Relaxed crystal structures

ZnMn2Te4 (Fd-3m), relaxed in r2SCAN:
{"group": "Fd-3m", "origin": 2, "cell": {"a": 11.532}, "sites": [["Zn", "8a", 0.125, 0.125, 0.125], ["Mn", "16d", 0.5, 0.5, 0.5], ["Te", "32e", 0.2573, 0.2573, 0.2573]]}
